Relaxed structures: Ti2GaAs3

One point defect at a time was put into Ti2GaAs3: Ga vacancy; As vacancy (6-fold site). The perfect cell has 24 atoms. Its lattice was held, and the atoms relaxed.

Ti2GaAs3 (P-6m2), relaxed in PBE (VASP):
{"group": "P-6m2", "cell": {"a": 3.614, "c": 10.426}, "sites": [["As", "1c", "1/3", "2/3", 0], ["As", "2g", 0, 0, 0.2972], ["Ga", "1f", "2/3", "1/3", 0.5], ["Ti", "2i", "2/3", "1/3", 0.1534]]}

A neutral Ga vacancy in Ti2GaAs3 (P-6m2), 24-atom cell, relaxed in PBE (VASP):
{"group": "P-6m2", "cell": {"a": 7.229, "c": 10.426}, "sites": [["As", "1e", "2/3", "1/3", 0], ["As", "2h", "1/3", "2/3", 0.2947], ["As", "3j", 0.1655, 0.331, 0], ["As", "6n", 0.3351, 0.1676, 0.2981], ["Ga", "3k", 0.0046, 0.5023, 0.5], ["Ti", "2g", 0, 0, 0.1602], ["Ti", "6n", 0.5007, 0.0015, 0.1535]]}

A neutral As vacancy (6-fold site) in Ti2GaAs3 (P-6m2), 24-atom cell, relaxed in PBE (VASP):
{"group": "P-6m2", "cell": {"a": 7.229, "c": 10.426}, "sites": [["As", "2i", "2/3", "1/3", 0.3026], ["As", "3j", 0.5007, 0.0015, 0], ["As", "6n", 0.1641, 0.3282, 0.2935], ["Ga", "1d", "1/3", "2/3", 0.5], ["Ga", "3k", 0.3166, 0.1583, 0.5], ["Ti", "2h", "1/3", "2/3", 0.1517], ["Ti", "6n", 0.3451, 0.1726, 0.1565]]}
